Relaxed structures from a DFT study of Ga on Sn's site in free-standing monolayer SnS (puckered)

They can include metastable forms and reference structures, such as a clean host or a free molecule. Learned potentials proposed many of the starting structures, and made any amorphous part.

A slab (GaS50Sn49, charge -2, net moment 1 μB), relaxed in r2SCAN+rVV10:
100
Lattice="19.7938 0 0 0 21.7673 0 0 0 19" pbc="T T F"
Sn 11.877 13.073 7.942
Sn -0.001 17.436 7.95
Sn 7.923 17.413 7.936
Sn 11.877 17.382 7.918
Sn 15.831 17.413 7.933
Sn 7.924 21.743 7.949
Sn 15.828 21.744 7.948
Sn 0 0.001 7.987
Sn 3.957 0 7.987
Sn 0.069 4.246 8.019
Sn 3.889 4.246 8.022
Sn 7.881 4.332 8.002
Sn 15.871 4.332 8
Sn 11.876 4.355 7.983
Sn 0.009 8.685 7.99
Sn 3.95 8.685 7.991
Sn 7.909 8.708 7.978
Sn 11.876 8.705 7.974
Sn 15.844 8.708 7.977
Sn 0.002 13.071 7.963
Sn 3.957 13.072 7.964
Sn 7.916 13.068 7.951
Sn 15.837 13.065 7.95
Sn 3.958 17.437 7.951
Sn 11.876 21.759 7.952
S 5.974 19.996 8.341
S 17.779 19.998 8.341
S 5.928 2.58 8.433
S 9.893 2.628 8.396
S 13.859 2.629 8.396
S 17.823 2.582 8.432
S 1.979 6.963 8.437
S 5.941 6.983 8.411
S 9.893 6.979 8.399
S 13.858 6.98 8.399
S 17.812 6.982 8.41
S 1.979 11.343 8.395
S 5.932 11.34 8.388
S 9.894 11.342 8.377
S 13.859 11.34 8.376
S 17.821 11.338 8.387
S 1.979 15.7 8.374
S 5.935 15.693 8.364
S 9.904 15.655 8.35
S 13.851 15.656 8.351
S 17.817 15.691 8.364
S 1.978 20.02 8.378
S 9.914 20.02 8.362
S 13.839 20.02 8.36
S 1.979 2.539 8.528
S 3.994 0.321 10.506
S 19.758 0.324 10.505
S 7.934 0.405 10.487
S 11.877 0.438 10.487
S 15.817 0.406 10.485
S 3.971 4.786 10.542
S 7.915 4.793 10.527
S 11.876 4.802 10.516
S 15.837 4.794 10.525
S 19.781 4.785 10.541
S -0.001 9.17 10.515
S 3.96 9.171 10.515
S 7.923 9.179 10.505
S 11.876 9.176 10.501
S 15.83 9.177 10.504
S 0 13.534 10.492
S 3.958 13.535 10.492
S 7.913 13.524 10.482
S 11.878 13.513 10.477
S 15.84 13.522 10.481
S 7.936 17.837 10.462
S 11.878 17.825 10.455
S 15.818 17.839 10.461
S 3.963 17.878 10.479
S 19.788 17.877 10.478
Sn 9.887 2.149 10.922
Sn 13.865 2.15 10.922
Sn 5.918 6.511 10.941
Sn 9.886 6.524 10.931
Sn 13.866 6.524 10.931
Sn 17.834 6.512 10.941
Sn 1.979 10.896 10.926
Sn 5.94 10.901 10.922
Sn 9.9 10.911 10.913
Sn 13.853 10.91 10.913
Sn 17.812 10.9 10.922
Sn 1.978 15.268 10.906
Sn 5.944 15.271 10.901
Sn 9.899 15.255 10.894
Sn 13.856 15.254 10.895
Sn 17.808 15.269 10.901
Sn 1.979 19.63 10.917
Sn 5.922 19.635 10.889
Sn 9.896 19.552 10.897
Sn 13.857 19.554 10.896
Sn 17.829 19.633 10.888
Sn 5.88 2.067 10.955
Sn 17.87 2.07 10.955
Sn 1.978 6.472 10.968
Ga 1.975 2.085 11.082

A slab (GaS50Sn49, charge +1), relaxed in HSE06:
100
Lattice="19.8228 0 0 0 22.1929 0 0 0 19" pbc="T T F"
Sn 4.075 4.585 7.948
Sn 19.713 4.585 7.948
Sn 4.044 22.083 7.92
Sn 19.743 22.083 7.92
S 1.982 2.816 8.038
Sn 7.993 4.449 8.002
Sn 15.795 4.449 8.002
Sn 7.951 0.011 8.08
Sn 15.837 0.011 8.08
Sn 11.894 4.421 8.053
Sn 3.973 8.896 8.066
Sn 7.946 8.872 8.101
Sn 11.894 8.861 8.121
Sn 15.841 8.872 8.102
Sn 19.814 8.896 8.066
Sn 3.973 13.268 8.112
Sn 7.947 13.276 8.143
Sn 15.841 13.276 8.143
Sn 19.815 13.268 8.112
Sn 3.974 17.652 8.072
Sn 7.939 17.709 8.132
Sn 15.849 17.709 8.132
Sn 19.814 17.652 8.072
Sn 11.894 22.167 8.079
Sn 11.894 13.274 8.164
Sn 11.894 17.747 8.157
S 5.961 2.751 8.326
S 17.826 2.751 8.326
S 9.925 2.676 8.439
S 13.863 2.676 8.44
S 5.946 7.123 8.445
S 17.841 7.124 8.445
S 1.982 7.154 8.408
S 1.982 20.453 8.371
S 9.91 7.118 8.484
S 13.877 7.118 8.484
S 1.982 11.533 8.496
S 5.965 11.544 8.516
S 9.922 11.53 8.545
S 13.865 11.53 8.545
S 17.823 11.544 8.516
S 1.982 15.943 8.49
S 5.961 15.956 8.514
S 17.827 15.956 8.514
S 5.951 20.432 8.483
S 9.892 20.448 8.496
S 13.896 20.448 8.496
S 17.837 20.432 8.483
S 9.919 16.007 8.56
S 13.869 16.007 8.56
Ga 1.982 1.666 9.905
S 0.102 0.64 10.477
S 3.863 0.641 10.477
S 0.025 4.864 10.488
S 3.94 4.864 10.487
S 7.906 4.867 10.545
S 15.881 4.868 10.545
S 11.894 0.465 10.598
S 7.872 0.556 10.58
S 15.916 0.555 10.581
S 11.894 4.894 10.584
S 3.967 9.305 10.603
S 7.921 9.295 10.636
S 15.866 9.295 10.636
S 19.82 9.305 10.603
S 0.001 13.741 10.639
S 3.964 13.741 10.639
S 0.017 18.201 10.585
S 3.949 18.2 10.585
S 11.894 9.282 10.661
S 7.936 13.758 10.671
S 11.894 13.762 10.691
S 15.851 13.758 10.671
S 7.905 18.241 10.656
S 15.882 18.241 10.656
S 11.894 18.283 10.675
Sn 5.966 2.434 10.865
Sn 17.822 2.434 10.865
Sn 1.982 6.616 10.92
Sn 1.983 19.935 10.92
Sn 9.912 2.218 10.976
Sn 13.876 2.218 10.976
Sn 5.916 6.612 10.961
Sn 9.909 6.616 10.998
Sn 13.879 6.616 10.998
Sn 17.872 6.612 10.961
Sn 1.983 11.037 11.019
Sn 5.944 11.036 11.036
Sn 17.844 11.037 11.037
Sn 1.982 15.471 11.025
Sn 5.942 15.475 11.042
Sn 17.846 15.475 11.042
Sn 5.932 19.921 11.01
Sn 17.856 19.921 11.01
Sn 9.903 20.007 11.027
Sn 13.885 20.007 11.027
Sn 9.907 11.02 11.064
Sn 13.881 11.02 11.064
Sn 9.912 15.49 11.08
Sn 13.876 15.49 11.08

A slab (GaS50Sn49, charge +1), relaxed in HSE06:
100
Lattice="19.8228 0 0 0 22.1929 0 0 0 19" pbc="T T F"
S 1.927 2.651 7.802
Sn 19.69 4.474 7.891
Sn 4.034 22.026 7.94
Sn 0.022 0.01 8.108
Sn 3.926 4.413 8.114
Sn 11.879 4.387 8.133
Sn 15.767 4.406 8.064
Sn 7.964 4.502 8.146
Sn 15.817 8.913 8.142
Sn 7.963 22.136 8.147
Sn 0.008 8.849 8.19
Sn 3.909 8.85 8.205
Sn 7.922 8.862 8.211
Sn 11.907 8.92 8.187
Sn 3.943 13.276 8.232
Sn 15.874 13.302 8.248
Sn 19.809 13.284 8.218
Sn 3.965 17.662 8.18
Sn 7.938 17.698 8.235
Sn 19.815 17.687 8.203
Sn 11.912 22.123 8.18
Sn 15.886 22.16 8.194
Sn 7.9 13.286 8.263
Sn 11.855 13.268 8.295
Sn 11.897 17.725 8.274
Sn 15.846 17.698 8.274
S 17.792 2.702 8.398
S 5.986 2.762 8.447
S 13.849 2.638 8.514
S 9.881 2.696 8.549
S 13.853 7.156 8.546
S 17.793 7.163 8.463
S 1.984 20.434 8.467
S 5.971 20.367 8.531
S 1.988 7.044 8.553
S 5.883 7.093 8.558
S 9.938 7.185 8.571
S 1.958 11.549 8.615
S 5.945 11.536 8.628
S 17.841 11.528 8.609
S 13.867 11.586 8.637
S 1.977 15.947 8.605
S 5.949 15.956 8.626
S 17.824 15.97 8.647
S 9.917 20.389 8.584
S 13.901 20.417 8.616
S 9.843 11.475 8.655
S 9.925 15.986 8.682
S 13.866 15.95 8.674
S 17.916 20.479 8.664
Ga 2.199 2.135 10.011
S 3.893 0.601 10.419
S 19.676 4.853 10.455
S 0.334 0.902 10.584
S 15.831 4.876 10.594
S 7.899 0.458 10.651
S 11.886 0.455 10.695
S 15.932 0.525 10.686
S 3.299 4.085 10.668
S 11.919 4.875 10.656
S 7.962 5.036 10.688
S 0 9.261 10.723
S 3.924 9.342 10.732
S 15.86 9.309 10.687
S 11.913 9.36 10.742
S 19.814 13.754 10.75
S 0.036 18.207 10.718
S 3.948 18.213 10.691
S 7.802 9.166 10.793
S 3.959 13.734 10.761
S 11.843 13.695 10.831
S 15.865 13.748 10.785
S 7.916 13.767 10.787
S 7.909 18.224 10.759
S 11.909 18.244 10.789
S 15.883 18.227 10.795
Sn 5.914 2.262 10.962
Sn 17.922 2.401 10.96
Sn 1.882 6.347 11.027
Sn 17.777 6.639 10.974
Sn 2.004 19.979 11.015
Sn 9.898 2.173 11.068
Sn 13.907 2.191 11.058
Sn 13.88 6.619 11.056
Sn 10.026 6.652 11.092
Sn 6.197 6.951 11.07
Sn 1.932 11.047 11.138
Sn 17.855 11.012 11.125
Sn 5.863 11.071 11.144
Sn 1.972 15.487 11.137
Sn 5.941 19.94 11.069
Sn 9.911 19.979 11.123
Sn 13.888 19.99 11.148
Sn 9.953 11.051 11.156
Sn 13.926 11.07 11.155
Sn 13.866 15.447 11.189
Sn 5.923 15.494 11.155
Sn 9.886 15.494 11.198
Sn 17.851 15.487 11.171
Sn 17.867 19.919 11.161

A slab (GaS50Sn49, net moment 1 μB), relaxed in HSE06:
100
Lattice="19.8228 0 0 0 22.1929 0 0 0 19" pbc="T T F"
Sn 3.983 4.431 7.997
Sn 7.938 4.4 8.042
Sn 15.85 4.4 8.042
Sn 19.805 4.431 7.997
Sn 3.967 22.14 8.011
Sn 19.82 22.14 8.011
Sn 11.894 4.398 8.067
Sn 0.001 8.842 8.062
Sn 3.964 8.842 8.062
Sn 7.931 8.843 8.077
Sn 11.894 8.838 8.084
Sn 15.857 8.843 8.077
Sn 3.967 13.275 8.076
Sn 7.934 13.279 8.09
Sn 11.894 13.283 8.1
Sn 15.854 13.279 8.091
Sn 19.82 13.275 8.076
Sn 3.969 17.701 8.059
Sn 7.931 17.725 8.088
Sn 11.894 17.738 8.102
Sn 15.857 17.725 8.088
Sn 19.819 17.701 8.059
Sn 7.926 22.168 8.068
Sn 11.894 22.159 8.073
Sn 15.862 22.168 8.068
S 1.983 2.687 8.236
S 5.942 2.673 8.396
S 9.912 2.662 8.446
S 13.875 2.661 8.446
S 17.846 2.673 8.396
S 1.983 7.104 8.433
S 5.947 7.108 8.44
S 17.841 7.107 8.44
S 1.982 20.41 8.406
S 5.941 20.425 8.447
S 17.847 20.425 8.447
S 9.91 7.102 8.454
S 13.878 7.102 8.454
S 1.982 11.544 8.458
S 5.953 11.544 8.465
S 9.917 11.543 8.477
S 13.87 11.543 8.478
S 17.835 11.544 8.465
S 1.982 15.973 8.452
S 5.956 15.977 8.466
S 9.913 15.999 8.487
S 13.874 15.999 8.487
S 17.832 15.977 8.466
S 9.905 20.429 8.467
S 13.883 20.429 8.467
S 0.087 0.52 10.525
S 3.878 0.52 10.525
Ga 1.982 1.984 10.469
S 0.014 4.838 10.532
S 3.951 4.838 10.532
S 7.892 0.474 10.581
S 11.894 0.452 10.591
S 15.895 0.474 10.581
S 7.917 4.868 10.566
S 11.894 4.882 10.586
S 15.871 4.868 10.566
S 0.002 9.316 10.584
S 3.963 9.316 10.584
S 7.927 9.315 10.599
S 11.894 9.308 10.607
S 15.86 9.315 10.599
S 0 13.761 10.596
S 3.965 13.761 10.596
S 7.932 13.764 10.612
S 11.894 13.771 10.621
S 15.856 13.764 10.612
S 0.004 18.2 10.576
S 3.961 18.2 10.576
S 7.916 18.224 10.61
S 11.894 18.232 10.622
S 15.872 18.224 10.61
Sn 5.889 2.24 10.926
Sn 17.899 2.24 10.926
Sn 1.983 6.562 10.948
Sn 1.982 19.944 10.939
Sn 9.894 2.182 10.97
Sn 13.893 2.182 10.97
Sn 5.915 6.584 10.955
Sn 9.901 6.607 10.971
Sn 13.886 6.607 10.971
Sn 17.873 6.584 10.954
Sn 1.983 11.047 10.978
Sn 5.942 11.048 10.984
Sn 9.909 11.045 10.995
Sn 13.878 11.045 10.995
Sn 17.846 11.047 10.984
Sn 1.982 15.498 10.975
Sn 5.944 15.496 10.986
Sn 9.909 15.502 11.003
Sn 13.878 15.502 11.003
Sn 17.843 15.496 10.986
Sn 5.935 19.942 10.967
Sn 17.853 19.942 10.967
Sn 9.905 19.967 10.989
Sn 13.882 19.967 10.989

A slab (GaS50Sn49, net moment 1 μB), relaxed in HSE06:
100
Lattice="19.8228 0 0 0 22.1929 0 0 0 19" pbc="T T F"
S 1.938 2.656 7.93
Sn 19.767 4.427 7.916
Sn 4.02 22.094 7.925
Sn 7.923 4.367 8.015
Sn 15.8 4.422 8.031
Sn 8.005 9.017 7.994
Sn 15.88 0.016 8.149
Sn 0.022 0.075 8.068
Sn 11.865 4.425 8.064
Sn 3.917 8.858 8.056
Sn 11.892 8.884 8.053
Sn 15.837 8.923 8.074
Sn 0.007 13.295 8.14
Sn 3.96 13.314 8.111
Sn 7.943 13.35 8.112
Sn 11.93 13.377 8.15
Sn 3.961 17.719 8.099
Sn 19.817 17.743 8.132
Sn 7.948 17.75 8.132
Sn 7.953 22.159 8.107
Sn 11.915 22.16 8.113
S 6.033 7.296 8.181
Sn 0.08 8.778 8.167
Sn 15.899 13.3 8.158
Sn 11.936 17.775 8.176
Sn 15.899 17.78 8.19
S 9.903 2.656 8.449
S 17.796 2.689 8.398
S 13.865 7.148 8.436
S 9.909 7.167 8.388
S 17.808 7.176 8.423
S 1.972 20.474 8.415
S 5.945 2.657 8.485
S 13.845 2.685 8.458
S 17.872 11.524 8.511
S 1.983 11.582 8.513
S 5.955 11.591 8.454
S 13.889 11.605 8.516
S 9.951 11.653 8.503
S 1.971 16.004 8.51
S 5.953 16.017 8.51
S 9.94 16.033 8.543
S 5.968 20.397 8.463
S 9.928 20.419 8.506
S 13.898 20.446 8.546
Sn 4.032 4.521 8.602
S 2.04 6.968 8.581
S 13.934 16.046 8.566
S 17.846 16.014 8.559
S 17.892 20.53 8.591
Ga 2.122 2.044 10.118
S 3.879 0.523 10.431
S 19.65 4.857 10.474
S 7.878 4.954 10.506
S 7.946 9.356 10.545
S 7.932 0.423 10.622
S 11.884 0.485 10.628
S 15.882 0.545 10.647
S 0.242 0.803 10.589
S 11.84 4.935 10.57
S 15.813 4.905 10.552
Sn 5.76 6.502 10.597
S 3.999 9.327 10.578
S 11.887 9.347 10.585
S 15.851 9.338 10.609
S 3.973 13.787 10.635
S 7.935 13.804 10.639
S 0.026 18.249 10.646
S 3.948 18.24 10.612
S 0.04 9.279 10.675
S 0.011 13.772 10.665
S 11.927 13.824 10.68
S 15.891 13.767 10.683
S 7.923 18.246 10.659
S 11.921 18.251 10.695
S 15.904 18.283 10.719
Sn 17.884 2.391 10.948
Sn 9.838 6.703 10.911
Sn 17.764 6.658 10.932
Sn 5.918 2.177 10.993
Sn 9.892 2.2 10.977
Sn 13.878 2.238 10.993
S 3.145 3.88 11.018
Sn 13.815 6.655 10.952
Sn 2.024 11.031 11.024
Sn 17.87 11.029 11.026
Sn 5.955 11.06 10.971
Sn 9.904 11.078 11.006
Sn 13.868 11.07 11.022
Sn 1.99 15.513 11.033
Sn 5.948 15.518 11.031
Sn 2.002 20.011 10.955
Sn 5.945 19.952 10.991
Sn 9.921 19.988 11.039
Sn 1.895 6.297 11.078
Sn 9.922 15.534 11.058
Sn 13.92 15.525 11.079
Sn 17.868 15.501 11.073
Sn 13.895 20.012 11.069
Sn 17.878 19.975 11.084

A slab (GaS50Sn49, charge -1), relaxed in HSE06:
100
Lattice="19.8228 0 0 0 22.1929 0 0 0 19" pbc="T T F"
Sn 11.894 17.7 7.932
Sn 3.969 -0.002 8.035
Sn 19.819 -0.002 8.035
Sn 0.07 4.31 8.044
Sn 3.896 4.31 8.044
Sn 7.883 4.399 8.028
Sn 11.894 4.431 8.01
Sn 15.904 4.399 8.027
Sn 0.014 8.836 8.01
Sn 3.951 8.836 8.01
Sn 7.912 8.86 8
Sn 11.894 8.859 7.994
Sn 15.876 8.86 8
Sn 0.006 13.317 7.981
Sn 3.959 13.317 7.981
Sn 7.92 13.308 7.966
Sn 11.894 13.313 7.96
Sn 15.867 13.308 7.966
Sn 7.932 17.746 7.953
Sn 15.856 17.746 7.953
Sn 0.003 17.784 7.977
Sn 3.962 17.784 7.977
Sn 7.938 22.154 7.972
Sn 11.894 22.174 7.976
Sn 15.85 22.154 7.973
S 9.903 11.576 8.347
S 13.884 11.577 8.347
S 5.94 16.025 8.335
S 9.915 15.97 8.315
S 13.872 15.97 8.314
S 17.848 16.024 8.335
S 5.991 20.399 8.317
S 9.933 20.427 8.339
S 13.855 20.427 8.339
S 17.797 20.399 8.318
S 5.936 2.637 8.423
S 17.852 2.637 8.423
S 9.905 2.701 8.38
S 13.882 2.701 8.38
S 1.982 7.11 8.417
S 5.944 7.131 8.395
S 9.906 7.131 8.379
S 13.882 7.131 8.379
S 17.844 7.131 8.395
S 1.982 11.584 8.371
S 5.935 11.576 8.361
S 17.853 11.576 8.361
S 1.982 16.036 8.35
S 1.982 20.437 8.366
S 1.983 2.598 8.485
S 11.894 18.174 10.448
S 4.033 0.309 10.545
S 19.756 0.31 10.545
S 7.959 0.419 10.496
S 15.829 0.419 10.496
S 11.894 0.467 10.494
S 7.924 4.908 10.536
S 11.894 4.915 10.525
S 15.864 4.908 10.536
S 0.003 9.367 10.52
S 3.962 9.367 10.52
S 7.93 9.374 10.51
S 11.894 9.373 10.502
S 15.858 9.374 10.51
S 0.001 13.821 10.492
S 3.963 13.821 10.492
S 7.92 13.806 10.477
S 11.894 13.788 10.473
S 15.868 13.806 10.477
S 7.955 18.195 10.462
S 15.833 18.194 10.462
S 3.973 18.251 10.491
S 19.815 18.251 10.491
S 3.972 4.893 10.555
S 19.816 4.893 10.555
Sn 9.911 15.54 10.84
Sn 13.877 15.539 10.84
Sn 5.935 20.014 10.85
Sn 17.852 20.013 10.85
Sn 5.903 2.08 10.932
Sn 17.885 2.08 10.932
Sn 9.903 2.181 10.888
Sn 13.885 2.181 10.888
Sn 1.982 6.588 10.938
Sn 5.921 6.623 10.913
Sn 9.898 6.641 10.895
Sn 13.89 6.641 10.895
Sn 17.866 6.623 10.912
Sn 1.982 11.097 10.889
Sn 5.942 11.101 10.88
Sn 9.91 11.112 10.867
Sn 13.877 11.112 10.866
Sn 17.845 11.102 10.88
Sn 1.982 15.561 10.864
Sn 5.95 15.562 10.854
Sn 17.838 15.562 10.854
Sn 9.913 19.913 10.853
Sn 13.874 19.913 10.853
Sn 1.982 20.009 10.888
Ga 1.983 2.142 11.068

A slab (GaS50Sn49, charge +1), relaxed in rev-vdW-DF2:
100
Lattice="20.2639 0 0 0 21.2164 0 0 0 19" pbc="T T F"
S 1.984 2.47 7.803
Sn 20.159 4.364 7.918
Sn 4.135 21.139 7.892
Sn 0.026 0.092 8.069
Sn 8.149 0.059 8.129
Sn 4.036 4.313 8.082
Sn 8.135 4.338 8.118
Sn 12.163 4.282 8.132
Sn 16.16 4.295 8.074
Sn 16.179 8.58 8.114
Sn 20.256 8.566 8.125
Sn 4.061 16.971 8.126
Sn 20.257 17.016 8.149
Sn 12.178 0.038 8.158
Sn 16.23 0.05 8.161
Sn 4.029 8.543 8.16
Sn 8.109 8.548 8.222
Sn 12.172 8.57 8.174
Sn 0 12.782 8.162
Sn 4.048 12.776 8.175
Sn 8.082 12.791 8.215
Sn 16.221 12.807 8.208
Sn 8.125 17.012 8.182
Sn 12.158 17.047 8.233
Sn 16.209 17.027 8.24
Sn 12.139 12.79 8.264
S 18.222 2.523 8.415
S 6.101 2.552 8.416
S 18.192 6.788 8.442
S 2.035 19.476 8.401
S 10.127 2.505 8.526
S 14.176 2.477 8.512
S 2.028 6.725 8.472
S 14.176 6.758 8.535
S 2.026 15.209 8.542
S 6.112 19.435 8.486
S 6.006 6.684 8.553
S 10.152 6.79 8.564
S 10.072 10.92 8.603
S 2.015 10.983 8.55
S 6.093 10.988 8.582
S 14.168 11.031 8.601
S 18.239 10.978 8.555
S 6.091 15.204 8.566
S 10.147 15.239 8.63
S 14.175 15.204 8.616
S 18.22 15.231 8.585
S 10.135 19.453 8.554
S 14.201 19.47 8.582
S 18.295 19.506 8.601
Ga 2.268 2.046 10.046
S 3.976 0.484 10.444
S 20.175 4.624 10.51
S 0.382 0.795 10.622
S 8.079 0.398 10.69
S 12.159 0.379 10.728
S 16.278 0.419 10.714
S 3.448 3.984 10.67
S 12.184 4.602 10.705
S 16.218 4.598 10.651
S 8.13 4.677 10.706
S 0.007 8.809 10.707
S 4.032 8.877 10.732
S 16.216 8.856 10.698
S 0.001 13.105 10.736
S 4.046 13.09 10.749
S 0.034 17.368 10.714
S 4.043 17.367 10.686
S 7.993 8.741 10.831
S 12.178 8.88 10.765
S 8.101 13.119 10.791
S 12.105 13.059 10.85
S 16.227 13.107 10.79
S 8.08 17.374 10.76
S 12.174 17.389 10.802
S 16.234 17.374 10.822
Sn 6.05 2.232 10.985
Sn 18.33 2.331 11.008
Sn 1.921 6.269 11.024
Sn 18.217 6.435 11.014
Sn 2.063 19.206 11.001
Sn 10.135 2.172 11.097
Sn 14.235 2.165 11.094
Sn 10.214 6.401 11.128
Sn 14.212 6.397 11.098
Sn 6.279 6.612 11.099
Sn 2.008 10.641 11.125
Sn 18.258 10.624 11.119
Sn 2.017 14.909 11.12
Sn 6.064 14.901 11.142
Sn 6.09 19.14 11.064
Sn 18.241 19.12 11.147
Sn 10.141 19.185 11.134
Sn 5.995 10.683 11.152
Sn 10.199 10.677 11.158
Sn 14.231 10.652 11.165
Sn 10.102 14.914 11.197
Sn 14.193 14.878 11.179
Sn 18.267 14.898 11.156
Sn 14.187 19.209 11.159

A slab (GaS50Sn49, net moment 1 μB), relaxed in rev-vdW-DF2:
100
Lattice="20.2639 0 0 0 21.2164 0 0 0 19" pbc="T T F"
Sn -0.002 0.032 7.992
Sn 4.055 0.032 7.994
Sn 8.108 0.054 8.047
Sn 16.208 0.054 8.045
Sn 4.074 4.313 7.962
Sn 8.112 4.289 8.029
Sn 16.203 4.29 8.027
Sn 20.242 4.314 7.96
Sn 0.003 8.542 8.043
Sn 4.05 8.541 8.044
Sn 4.056 17.004 8.048
Sn 20.261 17.005 8.047
Sn 12.158 0.046 8.057
S 2.026 2.516 8.12
Sn 12.158 4.295 8.058
Sn 8.107 8.541 8.074
Sn 12.158 8.536 8.078
Sn 16.21 8.542 8.073
Sn 4.056 12.776 8.07
Sn 8.109 12.781 8.086
Sn 12.158 12.784 8.107
Sn 16.208 12.782 8.086
Sn 20.261 12.777 8.07
Sn 8.106 17.025 8.084
Sn 12.158 17.034 8.091
Sn 16.21 17.025 8.082
S 6.077 2.494 8.373
S 10.132 2.495 8.426
S 14.184 2.495 8.424
S 18.239 2.495 8.37
S 2.026 6.739 8.4
S 6.078 6.745 8.414
S 10.13 6.738 8.441
S 14.186 6.739 8.441
S 18.239 6.746 8.413
S 2.026 10.982 8.443
S 2.026 15.216 8.438
S 2.027 19.457 8.385
S 6.07 19.474 8.419
S 10.13 19.469 8.446
S 14.186 19.469 8.445
S 18.247 19.474 8.418
S 6.085 10.984 8.452
S 10.139 10.982 8.47
S 14.178 10.983 8.469
S 18.232 10.985 8.452
S 6.087 15.217 8.453
S 10.128 15.236 8.474
S 14.188 15.237 8.474
S 18.229 15.218 8.452
Ga 2.024 2.028 10.45
S 0.037 4.543 10.546
S 4.016 4.544 10.547
S 8.077 0.389 10.609
S 12.159 0.381 10.622
S 16.239 0.389 10.606
S 0.107 0.462 10.559
S 3.943 0.463 10.561
S 8.087 4.603 10.599
S 12.159 4.611 10.626
S 16.23 4.604 10.597
S 0.002 8.845 10.614
S 4.051 8.845 10.614
S 8.099 8.844 10.644
S 16.218 8.844 10.643
S 0.002 13.101 10.637
S 4.051 13.101 10.638
S 0.003 17.352 10.61
S 4.05 17.352 10.61
S 12.159 8.844 10.65
S 8.107 13.104 10.656
S 12.158 13.113 10.676
S 16.21 13.104 10.655
S 8.083 17.378 10.652
S 12.158 17.371 10.657
S 16.233 17.378 10.65
Sn 6.019 2.208 10.95
Sn 18.297 2.209 10.947
Sn 10.112 2.169 10.996
Sn 14.205 2.169 10.994
Sn 2.026 6.335 10.962
Sn 6.029 6.365 10.974
Sn 10.12 6.398 11.006
Sn 14.196 6.398 11.005
Sn 18.288 6.365 10.972
Sn 2.026 10.634 11.009
Sn 6.07 10.636 11.018
Sn 10.124 10.635 11.034
Sn 14.193 10.636 11.034
Sn 18.247 10.637 11.018
Sn 2.026 14.9 11.01
Sn 6.073 14.896 11.022
Sn 10.13 14.901 11.04
Sn 14.187 14.902 11.039
Sn 18.243 14.897 11.021
Sn 2.026 19.158 10.967
Sn 6.067 19.156 10.986
Sn 10.128 19.172 11.018
Sn 14.189 19.172 11.016
Sn 18.249 19.157 10.985

A slab (GaS50Sn49, charge -1), relaxed in rev-vdW-DF2:
100
Lattice="20.2639 0 0 0 21.2164 0 0 0 19" pbc="T T F"
Sn 12.159 12.783 7.95
Sn 8.101 17.023 7.949
Sn 12.159 16.993 7.936
Sn 16.218 17.024 7.949
Sn 8.1 0.029 7.96
Sn 12.158 0.046 7.963
Sn 16.216 0.029 7.961
Sn 0.011 0.053 8.004
Sn 4.04 0.051 8
Sn 0.068 4.193 8.014
Sn 3.982 4.194 8.015
Sn 8.074 4.274 7.995
Sn 12.158 4.29 7.98
Sn 16.24 4.274 7.995
Sn 0.005 8.496 7.99
Sn 4.047 8.497 7.991
Sn 8.092 8.524 7.977
Sn 12.157 8.526 7.974
Sn 16.224 8.524 7.977
Sn 0.004 12.772 7.971
Sn 4.049 12.772 7.972
Sn 8.104 12.77 7.957
Sn 16.213 12.77 7.958
Sn 0.002 17.031 7.964
Sn 4.05 17.03 7.963
S 10.127 2.497 8.342
S 14.189 2.497 8.343
S 10.128 6.729 8.344
S 14.187 6.731 8.344
S 2.026 10.979 8.348
S 6.072 10.974 8.339
S 10.127 10.978 8.329
S 14.191 10.977 8.329
S 18.245 10.974 8.34
S 2.026 15.223 8.333
S 6.073 15.224 8.323
S 10.142 15.195 8.306
S 14.177 15.196 8.307
S 18.244 15.224 8.323
S 6.11 19.426 8.307
S 18.207 19.427 8.309
S 10.141 19.461 8.322
S 14.175 19.461 8.322
S 2.026 2.42 8.426
S 6.068 2.458 8.374
S 18.246 2.459 8.374
S 2.026 6.708 8.382
S 6.082 6.734 8.356
S 18.233 6.733 8.356
S 2.025 19.453 8.351
S 8.118 0.346 10.528
S 16.197 0.346 10.529
S 12.157 0.37 10.527
S 12.158 4.614 10.546
S 8.113 8.871 10.538
S 12.158 8.866 10.533
S 16.204 8.87 10.539
S -0.002 13.112 10.534
S 4.054 13.113 10.534
S 8.1 13.108 10.518
S 12.159 13.097 10.51
S 16.217 13.107 10.519
S 0.001 17.345 10.527
S 4.051 17.345 10.526
S 8.13 17.315 10.504
S 12.158 17.322 10.499
S 16.187 17.316 10.505
S 4.116 0.247 10.557
S 20.2 0.25 10.56
S 4.069 4.599 10.579
S 8.104 4.605 10.554
S 16.211 4.607 10.555
S 20.247 4.597 10.578
S 0 8.859 10.552
S 4.053 8.859 10.553
Sn 6.031 2.089 10.935
Sn 18.282 2.091 10.936
Sn 10.125 2.156 10.904
Sn 14.189 2.155 10.905
Sn 6.053 6.384 10.924
Sn 10.118 6.404 10.91
Sn 14.197 6.405 10.91
Sn 18.262 6.383 10.924
Sn 2.026 10.647 10.912
Sn 6.08 10.653 10.906
Sn 10.134 10.67 10.896
Sn 14.182 10.668 10.896
Sn 18.236 10.652 10.906
Sn 2.026 14.908 10.898
Sn 6.083 14.921 10.891
Sn 10.128 14.912 10.877
Sn 14.189 14.912 10.878
Sn 18.234 14.919 10.891
Sn 10.12 19.112 10.887
Sn 14.197 19.113 10.886
Sn 2.027 19.16 10.919
Sn 6.034 19.196 10.887
Sn 18.281 19.194 10.887
Sn 2.026 6.342 10.951
Ga 2.024 2.113 11.064
